Crystal record: Hf3PAs (Cmcm)

This crystal was modelled from Hf3PN (Cmcm; itself a constructed crystal) by replacing N by As.

How was it computed?
The DFT code relaxed the cell in r2SCAN, with the DFT code's soft PAW datasets, plane waves to 500 eV, Gaussian smearing of 0.1 eV. A copy was also relaxed with the hybrid HSE06 and PBEsol.

Computing times, on virtual CPUs of a shared AMD EPYC server
Method | k-points | One run
r2SCAN | 9×9×4 | 2.7 min on 1 CPU
PBEsol | 9×9×4 | 96 s on 1 CPU
r2SCAN (second run) | 9×9×4 | 75 s on 2 CPUs
HSE06 | 9×9×4 | 81 s on 16 CPUs
HISS | 9×9×4 | 85 s on 16 CPUs
One run is the wall time to compute the 10-atom cell from scratch, at fixed geometry with those k-points, plus any analysis of its bands, orbitals and charges, which differs between methods.

The formation energy's elemental references include orthorhombic P. HSE06 tends to make a metal's bands too wide and its moments too large, so a GGA is often nearer to measurement. The density of states is a broadened average over interpolated bands, and can be 20% or more from the value at the Fermi level itself.

Where are the atoms?
The crystal is orthorhombic (Cmcm). Its primitive cell in extended XYZ format, in Å:
10
Lattice="1.7753 -6.0824 0 1.7753 6.0824 0 0 0 8.9899" pbc="T T T"
As 0 0 0
As 0 0 4.495
P 1.775 2.935 2.247
P 1.775 -2.935 6.742
Hf 1.775 -5.008 2.247
Hf 1.775 5.008 6.742
Hf 1.775 -1.876 0.615
Hf 1.775 1.876 8.375
Hf 1.775 1.876 5.109
Hf 1.775 -1.876 3.88

What is known of its stability?
At 0 K, PBEsol finds no imaginary vibration at the zone centre.

What does the calculation predict?
Property | Method and value
Formation energy (eV/atom) | r2SCAN gives −0.914, HSE06 gives −0.926, PBEsol gives −0.866
Volume per atom (Å³) | r2SCAN gives 19.41, HSE06 gives 19.40, PBEsol gives 18.96
Bulk modulus (GPa) | r2SCAN gives 139, PBEsol gives 142
Density of states at E_F (states/eV per atom) | r2SCAN gives 0.38, HSE06 gives 0.27, PBEsol gives 0.47
Shear modulus (GPa) | r2SCAN gives 53, PBEsol gives 48
Debye temperature from elasticity (K) | r2SCAN gives 274, PBEsol gives 261

It has no band gap in r2SCAN, and the states at the Fermi level are mainly Hf d. It has none in HSE06 or HISS either.